Relaxed surfaces of CuKO2 (Pmmm)

Miller indices refer to the conventional cell with roughly a = 3.5 Å, b = 5.7 Å, c = 2.8 Å. A slab's termination, or an adsorbate's site, needn't be the most stable one. Unless it was free, the lattice is the bulk crystal's, which may come from another functional.

A (100) slab (8 Cu, 8 K and 16 O atoms), relaxed in r2SCAN:
32
Lattice="5.5196 0 0 2.7598 5.6279 0 0 0 30.0171" pbc="T T F"
K 5.52 2.814 8.1
Cu 2.76 0.019 9.614
O 1.362 1.198 9.597
O 4.158 1.198 9.597
O 4.158 4.43 9.597
O 6.881 4.43 9.597
Cu 2.76 5.609 9.614
K 2.76 2.814 11.256
K 5.52 2.814 11.515
Cu 2.76 0.001 13.203
O 1.38 1.206 13.202
O 4.139 1.206 13.202
O 4.139 4.422 13.202
O 6.9 4.422 13.202
Cu 2.76 5.627 13.203
K 2.76 2.814 14.951
K 5.52 2.814 15.066
Cu 0 0.001 16.814
O 1.379 1.206 16.815
O 4.14 1.206 16.815
O 4.14 4.422 16.815
O 6.899 4.422 16.815
Cu 5.52 5.627 16.814
K 2.76 2.814 18.503
K 5.52 2.814 18.761
Cu 5.52 0.019 20.403
O 1.398 1.198 20.42
O 4.121 1.198 20.42
O 4.121 4.43 20.42
O 6.918 4.43 20.42
Cu 5.52 5.609 20.403
K 2.76 2.814 21.918

A (100) slab (4 Cu, 4 K and 8 O atoms), relaxed in r2SCAN with the first 8 atoms held:
16
Lattice="2.7598 0 0 0 5.6279 0 0 0 28.21" pbc="T T F"
Cu 0 0 11.394
O 1.38 1.207 11.394
O 1.38 4.421 11.394
K 0 2.814 13.201
Cu 0 0 15.009
O 1.38 1.207 15.009
O 1.38 4.421 15.009
K 0 2.814 16.816
Cu 0 0 7.886
O 1.38 1.166 7.937
O 1.38 4.462 7.937
K 0 2.814 9.495
Cu 0 0 18.734
O 1.38 1.242 18.772
O 1.38 4.386 18.772
K 0 2.814 20.202

A (210) slab (14 Cu, 14 K and 28 O atoms), relaxed in r2SCAN with the first 22 atoms held:
56
Lattice="5.5196 0 0 0 11.8218 0 0 0 27.6043" pbc="T T F"
O 1.38 3.359 11.713
O 4.14 3.359 11.713
Cu 0 2.21 12.082
Cu 2.76 2.21 12.082
O 1.38 1.061 12.451
O 4.14 1.061 12.451
K 0 5.442 12.942
K 2.76 5.442 12.942
O 1.38 9.823 13.433
O 4.14 9.823 13.433
Cu 0 8.673 13.802
Cu 2.76 8.673 13.802
O 1.38 7.524 14.171
O 4.14 7.524 14.171
K 0 0.083 14.662
K 2.76 0.083 14.662
O 1.38 4.464 15.154
O 4.14 4.464 15.154
Cu 0 3.315 15.523
Cu 2.76 3.315 15.523
O 1.38 2.166 15.892
O 4.14 2.166 15.892
K 0 9.887 8
O 1.386 2.387 8.408
O 4.133 2.387 8.408
Cu 0 1.23 8.677
Cu 2.76 1.208 8.658
O 1.368 0.047 8.963
O 4.152 0.047 8.963
K 0 4.254 9.568
K 2.76 4.251 9.57
O 1.366 8.682 9.972
O 4.154 8.682 9.972
Cu 0 7.525 10.315
Cu 2.76 7.538 10.289
O 1.387 6.36 10.606
O 4.132 6.36 10.606
K 2.76 10.775 10.969
K 0 10.835 11.29
K 2.76 6.512 16.314
K 0 6.572 16.635
O 1.373 10.987 16.999
O 4.147 10.987 16.999
Cu 0 9.809 17.315
Cu 2.76 9.822 17.289
O 1.394 8.665 17.633
O 4.125 8.665 17.633
K 0 1.274 18.035
K 2.76 1.271 18.037
O 1.392 5.478 18.642
O 4.128 5.478 18.642
Cu 0 4.317 18.946
Cu 2.76 4.295 18.927
O 1.374 3.138 19.197
O 4.146 3.138 19.197
K 2.76 7.46 19.604

A (110) slab (5 Cu, 5 K and 10 O atoms), relaxed in r2SCAN:
20
Lattice="2.7598 0 0 0 6.6885 0 0 0 29.029" pbc="T T F"
O 1.38 3.052 8.024
Cu 0 1.942 8.459
K 0 5.222 8.533
O 1.38 0.82 8.935
O 1.38 4.957 10.901
K 0 0.575 11.459
Cu 0 3.918 11.514
O 1.38 2.877 12.124
O 1.38 0.192 13.87
K 0 2.515 14.514
Cu 0 5.859 14.514
O 1.38 4.838 15.159
O 1.38 2.152 16.905
Cu 0 1.112 17.515
K 0 4.455 17.57
O 1.38 0.073 18.128
O 1.38 4.21 20.094
K 0 6.496 20.496
Cu 0 3.088 20.57
O 1.38 1.978 21.005
